Relaxed crystal structures

Y2AsSe (P4/mmm), relaxed in r2SCAN:
{"group": "P4/mmm", "cell": {"a": 4.094, "c": 5.781}, "sites": [["Y", "1a", 0, 0, 0], ["Y", "1d", 0.5, 0.5, 0.5], ["As", "1b", 0, 0, 0.5], ["Se", "1c", 0.5, 0.5, 0]]}

RuIn2 (Fm-3m), relaxed in r2SCAN:
{"group": "Fm-3m", "cell": {"a": 6.325}, "sites": [["Ru", "4a", 0, 0, 0], ["In", "8c", 0.25, 0.25, 0.25]]}
